Relaxed structures from a DFT study of HCl adsorbed on bare Ru(10-10)

They can include metastable forms and reference structures, such as a clean host or a free molecule. Learned potentials proposed many of the starting structures, and made any amorphous part.

A slab (ClHRu64), relaxed in r2SCAN+rVV10 with the first 32 atoms held:
66
Lattice="10.788 0 0 -5.394 8.5036 0 0 0 25" pbc="T T F"
Ru 0 1.063 5
Ru 2.697 1.063 5
Ru 5.394 1.063 5
Ru 8.091 1.063 5
Ru -2.697 5.315 5
Ru 0 5.315 5
Ru 2.697 5.315 5
Ru 5.394 5.315 5
Ru -1.349 3.189 5.779
Ru 1.349 3.189 5.779
Ru 4.045 3.189 5.779
Ru 6.743 3.189 5.779
Ru -4.045 7.441 5.779
Ru -1.349 7.441 5.779
Ru 1.349 7.441 5.779
Ru 4.045 7.441 5.779
Ru 1.349 1.063 7.336
Ru 4.045 1.063 7.336
Ru 6.743 1.063 7.336
Ru 9.44 1.063 7.336
Ru -1.349 5.315 7.336
Ru 1.349 5.315 7.336
Ru 4.045 5.315 7.336
Ru 6.743 5.315 7.336
Ru 0 3.189 8.114
Ru 2.697 3.189 8.114
Ru 5.394 3.189 8.114
Ru 8.091 3.189 8.114
Ru -2.697 7.441 8.114
Ru 0 7.441 8.114
Ru 2.697 7.441 8.114
Ru 5.394 7.441 8.114
Ru 0 1.055 9.702
Ru 2.696 1.063 9.701
Ru 5.395 1.064 9.703
Ru 8.09 1.054 9.701
Ru -2.704 5.315 9.708
Ru 0.002 5.316 9.702
Ru 2.704 5.324 9.709
Ru 5.395 5.328 9.708
Ru -1.347 3.193 10.462
Ru 1.348 3.19 10.468
Ru 4.046 3.186 10.474
Ru 6.743 3.187 10.479
Ru -4.032 7.441 10.467
Ru -1.348 7.442 10.479
Ru 1.337 7.442 10.461
Ru 4.042 7.443 10.488
Ru 1.343 1.046 12.012
Ru 6.757 1.035 12.012
Ru 4.039 1.057 12.015
Ru 9.438 1.088 11.994
Ru -1.347 5.313 12.017
Ru 1.354 5.336 12.014
Ru 4.025 5.299 12.005
Ru 6.757 5.34 12.025
Ru 0.005 3.192 12.674
Ru 2.677 3.182 12.672
Ru 5.398 3.15 12.678
Ru 8.102 3.182 12.671
Ru -2.665 7.444 12.701
Ru -0.026 7.44 12.696
Ru 5.374 7.473 12.74
Ru 2.713 7.441 12.751
H 5.425 4.809 13.344
Cl 4.037 7.455 14.733

A slab (ClHRu64), relaxed in r2SCAN+rVV10 with the first 32 atoms held:
66
Lattice="10.788 0 0 -5.394 8.5036 0 0 0 25" pbc="T T F"
Ru 0 1.063 5
Ru 2.697 1.063 5
Ru 5.394 1.063 5
Ru 8.091 1.063 5
Ru -2.697 5.315 5
Ru 0 5.315 5
Ru 2.697 5.315 5
Ru 5.394 5.315 5
Ru -1.349 3.189 5.779
Ru 1.349 3.189 5.779
Ru 4.045 3.189 5.779
Ru 6.743 3.189 5.779
Ru -4.045 7.441 5.779
Ru -1.349 7.441 5.779
Ru 1.349 7.441 5.779
Ru 4.045 7.441 5.779
Ru 1.349 1.063 7.336
Ru 4.045 1.063 7.336
Ru 6.743 1.063 7.336
Ru 9.44 1.063 7.336
Ru -1.349 5.315 7.336
Ru 1.349 5.315 7.336
Ru 4.045 5.315 7.336
Ru 6.743 5.315 7.336
Ru 0 3.189 8.114
Ru 2.697 3.189 8.114
Ru 5.394 3.189 8.114
Ru 8.091 3.189 8.114
Ru -2.697 7.441 8.114
Ru 0 7.441 8.114
Ru 2.697 7.441 8.114
Ru 5.394 7.441 8.114
Ru -0.001 1.055 9.702
Ru 2.698 1.054 9.701
Ru 5.393 1.064 9.702
Ru 8.092 1.063 9.701
Ru -2.704 5.324 9.71
Ru -0.002 5.316 9.702
Ru 2.704 5.315 9.708
Ru 5.393 5.328 9.708
Ru -1.348 3.19 10.468
Ru 1.347 3.193 10.462
Ru 4.045 3.187 10.478
Ru 6.742 3.186 10.474
Ru -4.042 7.443 10.488
Ru -1.337 7.442 10.461
Ru 1.349 7.442 10.479
Ru 4.033 7.441 10.467
Ru 4.031 1.035 12.012
Ru 9.445 1.045 12.012
Ru 1.349 1.087 11.994
Ru 6.749 1.057 12.015
Ru -1.354 5.336 12.014
Ru 1.347 5.313 12.017
Ru 4.03 5.339 12.025
Ru 6.762 5.299 12.005
Ru 5.39 3.15 12.678
Ru -0.005 3.192 12.674
Ru 2.686 3.181 12.671
Ru 8.111 3.183 12.672
Ru 0.027 7.44 12.697
Ru 2.665 7.444 12.701
Ru 5.415 7.473 12.739
Ru -2.712 7.441 12.751
H 5.366 4.807 13.344
Cl -4.035 7.458 14.733

A slab (ClHRu64), relaxed in r2SCAN+rVV10 with the first 32 atoms held:
66
Lattice="10.788 0 0 -5.394 8.5036 0 0 0 25" pbc="T T F"
Ru 0 1.063 5
Ru 2.697 1.063 5
Ru 5.394 1.063 5
Ru 8.091 1.063 5
Ru -2.697 5.315 5
Ru 0 5.315 5
Ru 2.697 5.315 5
Ru 5.394 5.315 5
Ru -1.349 3.189 5.779
Ru 1.349 3.189 5.779
Ru 4.045 3.189 5.779
Ru 6.743 3.189 5.779
Ru -4.045 7.441 5.779
Ru -1.349 7.441 5.779
Ru 1.349 7.441 5.779
Ru 4.045 7.441 5.779
Ru 1.349 1.063 7.336
Ru 4.045 1.063 7.336
Ru 6.743 1.063 7.336
Ru 9.44 1.063 7.336
Ru -1.349 5.315 7.336
Ru 1.349 5.315 7.336
Ru 4.045 5.315 7.336
Ru 6.743 5.315 7.336
Ru 0 3.189 8.114
Ru 2.697 3.189 8.114
Ru 5.394 3.189 8.114
Ru 8.091 3.189 8.114
Ru -2.697 7.441 8.114
Ru 0 7.441 8.114
Ru 2.697 7.441 8.114
Ru 5.394 7.441 8.114
Ru 0.002 1.061 9.701
Ru 2.696 1.053 9.703
Ru 5.393 1.052 9.704
Ru 8.094 1.061 9.704
Ru -2.697 5.33 9.703
Ru 0.001 5.324 9.703
Ru 2.696 5.315 9.7
Ru 5.396 5.318 9.701
Ru -1.35 3.187 10.466
Ru 1.349 3.186 10.473
Ru 4.046 3.189 10.468
Ru 6.743 3.189 10.471
Ru -4.056 7.442 10.474
Ru -1.341 7.441 10.482
Ru 1.36 7.439 10.459
Ru 4.04 7.44 10.47
Ru 6.734 1.039 12.011
Ru 1.347 1.058 12.019
Ru 4.046 1.08 12.004
Ru 9.433 1.063 12.016
Ru -1.345 5.296 11.994
Ru 1.344 5.337 12.01
Ru 4.039 5.316 12.01
Ru 6.752 5.331 12.011
Ru -0.003 3.196 12.673
Ru 2.699 3.193 12.674
Ru 5.399 3.188 12.671
Ru 8.086 3.189 12.671
Ru -0.008 7.445 12.746
Ru 2.725 7.449 12.696
Ru 5.362 7.407 12.722
Ru -2.675 7.422 12.785
H -4.08 8.353 13.581
Cl -1.269 7.418 14.748

A slab (ClHRu64), relaxed in r2SCAN+rVV10 with the first 32 atoms held:
66
Lattice="10.788 0 0 -5.394 8.5036 0 0 0 25" pbc="T T F"
Ru 0 1.063 5
Ru 2.697 1.063 5
Ru 5.394 1.063 5
Ru 8.091 1.063 5
Ru -2.697 5.315 5
Ru 0 5.315 5
Ru 2.697 5.315 5
Ru 5.394 5.315 5
Ru -1.349 3.189 5.779
Ru 1.349 3.189 5.779
Ru 4.045 3.189 5.779
Ru 6.743 3.189 5.779
Ru -4.045 7.441 5.779
Ru -1.349 7.441 5.779
Ru 1.349 7.441 5.779
Ru 4.045 7.441 5.779
Ru 1.349 1.063 7.336
Ru 4.045 1.063 7.336
Ru 6.743 1.063 7.336
Ru 9.44 1.063 7.336
Ru -1.349 5.315 7.336
Ru 1.349 5.315 7.336
Ru 4.045 5.315 7.336
Ru 6.743 5.315 7.336
Ru 0 3.189 8.114
Ru 2.697 3.189 8.114
Ru 5.394 3.189 8.114
Ru 8.091 3.189 8.114
Ru -2.697 7.441 8.114
Ru 0 7.441 8.114
Ru 2.697 7.441 8.114
Ru 5.394 7.441 8.114
Ru 0.003 1.065 9.702
Ru 2.698 1.075 9.707
Ru 5.394 1.074 9.703
Ru 8.09 1.064 9.7
Ru -2.699 5.314 9.704
Ru 0.003 5.314 9.701
Ru 2.695 5.31 9.709
Ru 5.391 5.307 9.701
Ru -1.348 3.186 10.478
Ru 1.339 3.188 10.48
Ru 4.047 3.189 10.494
Ru 6.755 3.188 10.459
Ru -4.047 7.44 10.47
Ru -1.348 7.438 10.464
Ru 1.343 7.443 10.47
Ru 4.049 7.444 10.467
Ru 4.042 1.037 11.998
Ru 1.354 1.069 12.018
Ru 6.74 1.078 12.012
Ru 9.436 1.057 12.016
Ru -1.346 5.313 12.016
Ru 1.314 5.309 12.018
Ru 4.078 5.338 12.008
Ru 6.734 5.286 12.011
Ru -0.038 3.171 12.698
Ru 2.723 3.18 12.744
Ru 5.39 3.185 12.75
Ru 8.117 3.19 12.697
Ru -2.702 7.432 12.674
Ru -0.002 7.457 12.677
Ru 2.693 7.454 12.682
Ru 5.406 7.452 12.679
H 2.659 5.017 13.264
Cl 4.118 2.905 14.731

A slab (ClHRu64), relaxed in r2SCAN+rVV10 with the first 32 atoms held:
66
Lattice="10.788 0 0 -5.394 8.5036 0 0 0 25" pbc="T T F"
Ru 0 1.063 5
Ru 2.697 1.063 5
Ru 5.394 1.063 5
Ru 8.091 1.063 5
Ru -2.697 5.315 5
Ru 0 5.315 5
Ru 2.697 5.315 5
Ru 5.394 5.315 5
Ru -1.349 3.189 5.779
Ru 1.349 3.189 5.779
Ru 4.045 3.189 5.779
Ru 6.743 3.189 5.779
Ru -4.045 7.441 5.779
Ru -1.349 7.441 5.779
Ru 1.349 7.441 5.779
Ru 4.045 7.441 5.779
Ru 1.349 1.063 7.336
Ru 4.045 1.063 7.336
Ru 6.743 1.063 7.336
Ru 9.44 1.063 7.336
Ru -1.349 5.315 7.336
Ru 1.349 5.315 7.336
Ru 4.045 5.315 7.336
Ru 6.743 5.315 7.336
Ru 0 3.189 8.114
Ru 2.697 3.189 8.114
Ru 5.394 3.189 8.114
Ru 8.091 3.189 8.114
Ru -2.697 7.441 8.114
Ru 0 7.441 8.114
Ru 2.697 7.441 8.114
Ru 5.394 7.441 8.114
Ru -0.001 1.063 9.701
Ru 2.699 1.064 9.703
Ru 5.393 1.054 9.7
Ru 8.092 1.055 9.702
Ru -2.695 5.316 9.702
Ru 0.007 5.324 9.71
Ru 2.698 5.328 9.709
Ru 5.387 5.314 9.708
Ru -1.349 3.19 10.468
Ru 1.349 3.185 10.474
Ru 4.046 3.187 10.478
Ru 6.744 3.192 10.463
Ru -4.045 7.442 10.479
Ru -1.359 7.442 10.461
Ru 1.345 7.444 10.488
Ru 4.059 7.441 10.467
Ru 4.06 1.035 12.012
Ru 9.434 1.045 12.011
Ru 1.342 1.057 12.016
Ru 6.742 1.087 11.995
Ru -1.343 5.336 12.014
Ru 1.329 5.299 12.004
Ru 4.061 5.339 12.025
Ru 6.744 5.313 12.017
Ru 2.701 3.15 12.678
Ru -0.02 3.182 12.672
Ru 5.405 3.181 12.671
Ru 8.096 3.192 12.674
Ru -2.723 7.44 12.697
Ru 5.426 7.444 12.701
Ru 2.677 7.473 12.74
Ru 0.016 7.441 12.752
H 2.727 4.809 13.344
Cl 1.338 7.468 14.734

A slab (ClHRu64), relaxed in r2SCAN+rVV10 with the first 32 atoms held:
66
Lattice="10.788 0 0 -5.394 8.5036 0 0 0 25" pbc="T T F"
Ru 0 1.063 5
Ru 2.697 1.063 5
Ru 5.394 1.063 5
Ru 8.091 1.063 5
Ru -2.697 5.315 5
Ru 0 5.315 5
Ru 2.697 5.315 5
Ru 5.394 5.315 5
Ru -1.349 3.189 5.779
Ru 1.349 3.189 5.779
Ru 4.045 3.189 5.779
Ru 6.743 3.189 5.779
Ru -4.045 7.441 5.779
Ru -1.349 7.441 5.779
Ru 1.349 7.441 5.779
Ru 4.045 7.441 5.779
Ru 1.349 1.063 7.336
Ru 4.045 1.063 7.336
Ru 6.743 1.063 7.336
Ru 9.44 1.063 7.336
Ru -1.349 5.315 7.336
Ru 1.349 5.315 7.336
Ru 4.045 5.315 7.336
Ru 6.743 5.315 7.336
Ru 0 3.189 8.114
Ru 2.697 3.189 8.114
Ru 5.394 3.189 8.114
Ru 8.091 3.189 8.114
Ru -2.697 7.441 8.114
Ru 0 7.441 8.114
Ru 2.697 7.441 8.114
Ru 5.394 7.441 8.114
Ru 0.001 1.062 9.702
Ru 2.696 1.072 9.7
Ru 5.395 1.071 9.701
Ru 8.091 1.063 9.701
Ru -2.703 5.315 9.708
Ru 0.002 5.314 9.702
Ru 2.704 5.306 9.71
Ru 5.395 5.302 9.709
Ru -1.348 3.188 10.479
Ru 1.338 3.187 10.461
Ru 4.042 3.186 10.488
Ru 6.756 3.188 10.467
Ru -4.045 7.443 10.479
Ru -1.347 7.437 10.463
Ru 1.348 7.44 10.468
Ru 4.046 7.444 10.474
Ru 4.045 1.039 11.995
Ru 1.363 1.091 12.012
Ru 6.737 1.081 12.012
Ru 9.433 1.069 12.016
Ru -1.348 5.317 12.017
Ru 1.354 5.294 12.014
Ru 4.025 5.331 12.004
Ru 6.756 5.29 12.025
Ru -0.026 3.19 12.697
Ru 5.375 3.159 12.74
Ru 8.123 3.187 12.701
Ru -2.686 7.448 12.671
Ru 0.006 7.437 12.674
Ru 2.676 7.448 12.672
Ru 5.398 7.48 12.678
Ru 2.712 3.188 12.752
H 5.414 5.817 13.342
Cl 4.035 3.172 14.733

A slab (ClHRu64), relaxed in r2SCAN+rVV10 with the first 32 atoms held:
66
Lattice="10.788 0 0 -5.394 8.5036 0 0 0 25" pbc="T T F"
Ru 0 1.063 5
Ru 2.697 1.063 5
Ru 5.394 1.063 5
Ru 8.091 1.063 5
Ru -2.697 5.315 5
Ru 0 5.315 5
Ru 2.697 5.315 5
Ru 5.394 5.315 5
Ru -1.349 3.189 5.779
Ru 1.349 3.189 5.779
Ru 4.045 3.189 5.779
Ru 6.743 3.189 5.779
Ru -4.045 7.441 5.779
Ru -1.349 7.441 5.779
Ru 1.349 7.441 5.779
Ru 4.045 7.441 5.779
Ru 1.349 1.063 7.336
Ru 4.045 1.063 7.336
Ru 6.743 1.063 7.336
Ru 9.44 1.063 7.336
Ru -1.349 5.315 7.336
Ru 1.349 5.315 7.336
Ru 4.045 5.315 7.336
Ru 6.743 5.315 7.336
Ru 0 3.189 8.114
Ru 2.697 3.189 8.114
Ru 5.394 3.189 8.114
Ru 8.091 3.189 8.114
Ru -2.697 7.441 8.114
Ru 0 7.441 8.114
Ru 2.697 7.441 8.114
Ru 5.394 7.441 8.114
Ru 0.003 1.064 9.702
Ru 2.704 1.072 9.71
Ru 5.395 1.076 9.708
Ru 8.084 1.063 9.708
Ru -2.698 5.315 9.701
Ru 0.002 5.316 9.702
Ru 2.696 5.306 9.701
Ru 5.395 5.306 9.702
Ru -1.348 3.19 10.479
Ru 1.338 3.19 10.462
Ru 4.042 3.191 10.488
Ru 6.756 3.19 10.467
Ru -4.046 7.442 10.468
Ru -1.348 7.438 10.474
Ru 1.349 7.439 10.478
Ru 4.047 7.445 10.462
Ru 4.026 1.047 12.005
Ru 1.354 1.085 12.014
Ru 6.757 1.088 12.025
Ru 9.441 1.061 12.017
Ru -1.355 5.309 12.015
Ru 1.363 5.287 12.012
Ru 4.045 5.34 11.994
Ru 6.737 5.297 12.012
Ru -0.026 3.188 12.697
Ru 5.374 3.222 12.74
Ru 8.123 3.192 12.701
Ru -2.717 7.434 12.672
Ru 0.004 7.401 12.678
Ru 2.709 7.434 12.671
Ru 5.399 7.444 12.674
Ru 2.713 3.189 12.752
H 5.426 0.558 13.343
Cl 4.035 3.213 14.734

A slab (ClHRu64), relaxed in r2SCAN+rVV10 with the first 32 atoms held:
66
Lattice="10.788 0 0 -5.394 8.5036 0 0 0 25" pbc="T T F"
Ru 0 1.063 5
Ru 2.697 1.063 5
Ru 5.394 1.063 5
Ru 8.091 1.063 5
Ru -2.697 5.315 5
Ru 0 5.315 5
Ru 2.697 5.315 5
Ru 5.394 5.315 5
Ru -1.349 3.189 5.779
Ru 1.349 3.189 5.779
Ru 4.045 3.189 5.779
Ru 6.743 3.189 5.779
Ru -4.045 7.441 5.779
Ru -1.349 7.441 5.779
Ru 1.349 7.441 5.779
Ru 4.045 7.441 5.779
Ru 1.349 1.063 7.336
Ru 4.045 1.063 7.336
Ru 6.743 1.063 7.336
Ru 9.44 1.063 7.336
Ru -1.349 5.315 7.336
Ru 1.349 5.315 7.336
Ru 4.045 5.315 7.336
Ru 6.743 5.315 7.336
Ru 0 3.189 8.114
Ru 2.697 3.189 8.114
Ru 5.394 3.189 8.114
Ru 8.091 3.189 8.114
Ru -2.697 7.441 8.114
Ru 0 7.441 8.114
Ru 2.697 7.441 8.114
Ru 5.394 7.441 8.114
Ru 0.007 1.07 9.699
Ru 2.702 1.068 9.71
Ru 5.389 1.068 9.71
Ru 8.084 1.07 9.699
Ru -2.699 5.309 9.706
Ru 0.002 5.309 9.706
Ru 2.699 5.311 9.693
Ru 5.392 5.311 9.693
Ru -1.349 3.184 10.471
Ru 1.348 3.186 10.475
Ru 4.046 3.188 10.49
Ru 6.744 3.185 10.475
Ru -4.043 7.434 10.464
Ru -1.348 7.448 10.479
Ru 1.346 7.434 10.464
Ru 4.046 7.444 10.457
Ru 1.331 1.066 12.004
Ru 4.046 1.063 12.023
Ru 6.761 1.066 12.004
Ru 9.44 1.059 12.014
Ru -1.349 5.309 12.014
Ru 1.34 5.293 12.009
Ru 4.045 5.345 11.998
Ru 6.752 5.293 12.009
Ru -0.029 3.192 12.698
Ru 8.119 3.192 12.698
Ru -2.727 7.426 12.679
Ru 0.031 7.426 12.679
Ru 2.689 7.446 12.677
Ru 5.403 7.447 12.677
Ru 2.682 3.208 12.769
Ru 5.408 3.208 12.769
H 4.058 4.392 13.514
Cl 4.046 1.817 14.366

A slab (ClHRu64), relaxed in r2SCAN+rVV10 with the first 32 atoms held:
66
Lattice="10.788 0 0 -5.394 8.5036 0 0 0 25" pbc="T T F"
Ru 0 1.063 5
Ru 2.697 1.063 5
Ru 5.394 1.063 5
Ru 8.091 1.063 5
Ru -2.697 5.315 5
Ru 0 5.315 5
Ru 2.697 5.315 5
Ru 5.394 5.315 5
Ru -1.349 3.189 5.779
Ru 1.349 3.189 5.779
Ru 4.045 3.189 5.779
Ru 6.743 3.189 5.779
Ru -4.045 7.441 5.779
Ru -1.349 7.441 5.779
Ru 1.349 7.441 5.779
Ru 4.045 7.441 5.779
Ru 1.349 1.063 7.336
Ru 4.045 1.063 7.336
Ru 6.743 1.063 7.336
Ru 9.44 1.063 7.336
Ru -1.349 5.315 7.336
Ru 1.349 5.315 7.336
Ru 4.045 5.315 7.336
Ru 6.743 5.315 7.336
Ru 0 3.189 8.114
Ru 2.697 3.189 8.114
Ru 5.394 3.189 8.114
Ru 8.091 3.189 8.114
Ru -2.697 7.441 8.114
Ru 0 7.441 8.114
Ru 2.697 7.441 8.114
Ru 5.394 7.441 8.114
Ru -0.007 1.054 9.71
Ru 2.695 1.062 9.702
Ru 5.401 1.063 9.708
Ru 8.09 1.05 9.708
Ru -2.698 5.314 9.702
Ru 0.001 5.315 9.701
Ru 2.696 5.323 9.701
Ru 5.395 5.323 9.701
Ru -1.348 3.192 10.474
Ru 1.349 3.188 10.468
Ru 4.044 3.186 10.463
Ru 6.742 3.191 10.478
Ru -4.035 7.44 10.461
Ru -1.349 7.44 10.479
Ru 1.335 7.44 10.467
Ru 4.049 7.438 10.488
Ru 1.343 1.043 12.014
Ru 6.728 1.039 12.025
Ru 4.044 1.065 12.018
Ru 9.46 1.079 12.005
Ru -1.342 5.321 12.016
Ru 1.354 5.333 12.011
Ru 4.047 5.292 11.995
Ru 6.728 5.343 12.012
Ru 0.021 3.196 12.672
Ru 2.692 3.186 12.674
Ru 5.383 3.197 12.671
Ru 8.087 3.228 12.678
Ru -2.671 7.442 12.697
Ru -0.032 7.438 12.701
Ru 2.717 7.409 12.74
Ru 5.379 7.441 12.752
H 8.064 1.567 13.343
Cl 4.055 7.421 14.733

A slab (ClHRu64), relaxed in r2SCAN+rVV10 with the first 32 atoms held:
66
Lattice="10.788 0 0 -5.394 8.5036 0 0 0 25" pbc="T T F"
Ru 0 1.063 5
Ru 2.697 1.063 5
Ru 5.394 1.063 5
Ru 8.091 1.063 5
Ru -2.697 5.315 5
Ru 0 5.315 5
Ru 2.697 5.315 5
Ru 5.394 5.315 5
Ru -1.349 3.189 5.779
Ru 1.349 3.189 5.779
Ru 4.045 3.189 5.779
Ru 6.743 3.189 5.779
Ru -4.045 7.441 5.779
Ru -1.349 7.441 5.779
Ru 1.349 7.441 5.779
Ru 4.045 7.441 5.779
Ru 1.349 1.063 7.336
Ru 4.045 1.063 7.336
Ru 6.743 1.063 7.336
Ru 9.44 1.063 7.336
Ru -1.349 5.315 7.336
Ru 1.349 5.315 7.336
Ru 4.045 5.315 7.336
Ru 6.743 5.315 7.336
Ru 0 3.189 8.114
Ru 2.697 3.189 8.114
Ru 5.394 3.189 8.114
Ru 8.091 3.189 8.114
Ru -2.697 7.441 8.114
Ru 0 7.441 8.114
Ru 2.697 7.441 8.114
Ru 5.394 7.441 8.114
Ru 0 1.052 9.703
Ru 2.696 1.067 9.701
Ru 5.395 1.067 9.701
Ru 8.091 1.052 9.703
Ru -2.703 5.314 9.706
Ru 0.005 5.314 9.706
Ru 2.696 5.322 9.704
Ru 5.395 5.322 9.704
Ru -1.348 3.191 10.467
Ru 1.34 3.187 10.46
Ru 4.045 3.188 10.477
Ru 6.751 3.187 10.461
Ru -4.035 7.442 10.465
Ru -1.349 7.444 10.479
Ru 1.338 7.442 10.465
Ru 4.045 7.437 10.492
Ru 1.339 1.052 12.011
Ru 4.045 1.059 12.014
Ru 6.753 1.052 12.011
Ru 9.439 1.088 11.996
Ru -1.348 5.315 12.016
Ru 1.35 5.332 12.012
Ru 4.046 5.304 12.002
Ru 6.741 5.332 12.012
Ru 0 3.195 12.677
Ru 2.703 3.166 12.702
Ru 5.388 3.165 12.701
Ru 8.091 3.195 12.677
Ru -2.671 7.441 12.695
Ru -0.026 7.441 12.694
Ru 2.71 7.44 12.746
Ru 5.381 7.442 12.746
H 4.044 4.06 13.624
Cl 4.046 7.427 14.727

A slab (ClHRu64), relaxed in r2SCAN+rVV10 with the first 32 atoms held:
66
Lattice="10.788 0 0 -5.394 8.5036 0 0 0 25" pbc="T T F"
Ru 0 1.063 5
Ru 2.697 1.063 5
Ru 5.394 1.063 5
Ru 8.091 1.063 5
Ru -2.697 5.315 5
Ru 0 5.315 5
Ru 2.697 5.315 5
Ru 5.394 5.315 5
Ru -1.349 3.189 5.779
Ru 1.349 3.189 5.779
Ru 4.045 3.189 5.779
Ru 6.743 3.189 5.779
Ru -4.045 7.441 5.779
Ru -1.349 7.441 5.779
Ru 1.349 7.441 5.779
Ru 4.045 7.441 5.779
Ru 1.349 1.063 7.336
Ru 4.045 1.063 7.336
Ru 6.743 1.063 7.336
Ru 9.44 1.063 7.336
Ru -1.349 5.315 7.336
Ru 1.349 5.315 7.336
Ru 4.045 5.315 7.336
Ru 6.743 5.315 7.336
Ru 0 3.189 8.114
Ru 2.697 3.189 8.114
Ru 5.394 3.189 8.114
Ru 8.091 3.189 8.114
Ru -2.697 7.441 8.114
Ru 0 7.441 8.114
Ru 2.697 7.441 8.114
Ru 5.394 7.441 8.114
Ru 0.001 1.064 9.702
Ru 2.695 1.074 9.703
Ru 5.394 1.068 9.701
Ru 8.09 1.059 9.7
Ru -2.695 5.316 9.705
Ru 0 5.317 9.703
Ru 2.696 5.308 9.703
Ru 5.391 5.306 9.706
Ru -1.35 3.187 10.479
Ru 1.338 3.194 10.466
Ru 4.046 3.189 10.491
Ru 6.753 3.185 10.462
Ru -4.045 7.44 10.47
Ru -1.358 7.441 10.456
Ru 1.348 7.439 10.481
Ru 4.054 7.443 10.453
Ru 4.042 1.031 11.993
Ru 1.355 1.081 12.011
Ru 6.735 1.085 12.012
Ru 9.443 1.053 12.01
Ru -1.353 5.318 12.014
Ru 1.354 5.284 12.024
Ru 4.05 5.344 11.996
Ru 6.736 5.293 12.012
Ru -0.035 3.185 12.696
Ru 2.719 3.184 12.742
Ru 5.378 3.19 12.739
Ru 8.117 3.186 12.692
Ru -2.709 7.435 12.677
Ru 5.406 7.434 12.677
Ru 0.017 7.463 12.7
Ru 2.682 7.466 12.701
H 1.351 6.545 13.617
Cl 4.045 3.205 14.726

A slab (ClHRu64), relaxed in rev-vdW-DF2 with the first 32 atoms held:
66
Lattice="10.8452 0 0 -5.4226 8.5487 0 0 0 25.1325" pbc="T T F"
Ru 0 1.069 5.027
Ru 2.711 1.069 5.027
Ru 5.423 1.069 5.027
Ru 8.134 1.069 5.027
Ru -2.711 5.343 5.027
Ru 0 5.343 5.027
Ru 2.711 5.343 5.027
Ru 5.423 5.343 5.027
Ru -1.356 3.206 5.81
Ru 1.356 3.206 5.81
Ru 4.066 3.206 5.81
Ru 6.779 3.206 5.81
Ru -4.066 7.48 5.81
Ru -1.356 7.48 5.81
Ru 1.356 7.48 5.81
Ru 4.066 7.48 5.81
Ru 1.356 1.069 7.375
Ru 4.066 1.069 7.375
Ru 6.779 1.069 7.375
Ru 9.49 1.069 7.375
Ru -1.356 5.343 7.375
Ru 1.356 5.343 7.375
Ru 4.066 5.343 7.375
Ru 6.779 5.343 7.375
Ru 0 3.206 8.157
Ru 2.711 3.206 8.157
Ru 5.423 3.206 8.157
Ru 8.134 3.206 8.157
Ru -2.711 7.48 8.157
Ru 0 7.48 8.157
Ru 2.711 7.48 8.157
Ru 5.423 7.48 8.157
Ru 0 1.059 9.749
Ru 2.71 1.071 9.748
Ru 5.424 1.071 9.748
Ru 8.134 1.059 9.749
Ru -2.717 5.343 9.752
Ru 0.004 5.343 9.752
Ru 2.711 5.35 9.751
Ru 5.422 5.35 9.751
Ru -1.355 3.209 10.515
Ru 1.349 3.204 10.512
Ru 4.066 3.205 10.525
Ru 6.785 3.204 10.513
Ru -4.058 7.481 10.517
Ru -1.356 7.482 10.529
Ru 1.347 7.481 10.517
Ru 4.066 7.478 10.543
Ru 1.346 1.057 12.069
Ru 4.066 1.066 12.072
Ru 6.789 1.057 12.069
Ru 9.489 1.096 12.054
Ru -1.355 5.342 12.074
Ru 4.067 5.332 12.061
Ru 1.357 5.359 12.071
Ru 6.777 5.359 12.071
Ru 0.002 3.212 12.743
Ru 8.132 3.212 12.743
Ru 2.711 3.183 12.767
Ru 5.423 3.182 12.766
Ru -2.685 7.48 12.759
Ru -0.027 7.48 12.758
Ru 2.723 7.481 12.809
Ru 5.411 7.483 12.809
H 4.065 4.099 13.674
Cl 4.067 7.465 14.792

A slab (ClHRu64), relaxed in vdW-DF2 with the first 32 atoms held:
66
Lattice="11.1785 0 0 -5.5893 8.8114 0 0 0 25.905" pbc="T T F"
Ru 0 1.101 5.181
Ru 2.795 1.101 5.181
Ru 5.589 1.101 5.181
Ru 8.384 1.101 5.181
Ru -2.795 5.507 5.181
Ru 0 5.507 5.181
Ru 2.795 5.507 5.181
Ru 5.589 5.507 5.181
Ru -1.398 3.304 5.988
Ru 1.398 3.304 5.988
Ru 4.191 3.304 5.988
Ru 6.987 3.304 5.988
Ru -4.191 7.71 5.988
Ru -1.398 7.71 5.988
Ru 1.398 7.71 5.988
Ru 4.191 7.71 5.988
Ru 1.398 1.101 7.602
Ru 4.191 1.101 7.602
Ru 6.987 1.101 7.602
Ru 9.782 1.101 7.602
Ru -1.398 5.507 7.602
Ru 1.398 5.507 7.602
Ru 4.191 5.507 7.602
Ru 6.987 5.507 7.602
Ru 0 3.304 8.408
Ru 2.795 3.304 8.408
Ru 5.589 3.304 8.408
Ru 8.384 3.304 8.408
Ru -2.795 7.71 8.408
Ru 0 7.71 8.408
Ru 2.795 7.71 8.408
Ru 5.589 7.71 8.408
Ru 0 1.091 10.051
Ru 2.792 1.107 10.05
Ru 5.592 1.107 10.05
Ru 8.384 1.091 10.051
Ru -2.797 5.512 10.051
Ru 0.002 5.512 10.051
Ru 2.794 5.511 10.052
Ru 5.59 5.511 10.052
Ru -1.397 3.31 10.84
Ru 1.38 3.305 10.822
Ru 7.003 3.305 10.822
Ru -4.185 7.712 10.845
Ru 1.391 7.712 10.845
Ru 4.192 3.301 10.857
Ru -1.397 7.712 10.85
Ru 4.192 7.714 10.865
Ru 1.394 1.097 12.45
Ru 4.192 1.09 12.45
Ru 6.99 1.097 12.45
Ru 9.781 1.133 12.43
Ru 4.192 5.496 12.421
Ru -1.397 5.507 12.455
Ru 1.406 5.516 12.45
Ru 6.978 5.516 12.45
Ru 0.002 3.308 13.137
Ru 8.382 3.308 13.137
Ru -2.768 7.708 13.15
Ru 2.816 3.301 13.18
Ru 5.568 3.3 13.18
Ru -0.027 7.708 13.15
Ru 2.802 7.709 13.204
Ru 5.582 7.709 13.204
H 4.192 3.396 14.397
Cl 4.192 7.697 15.269
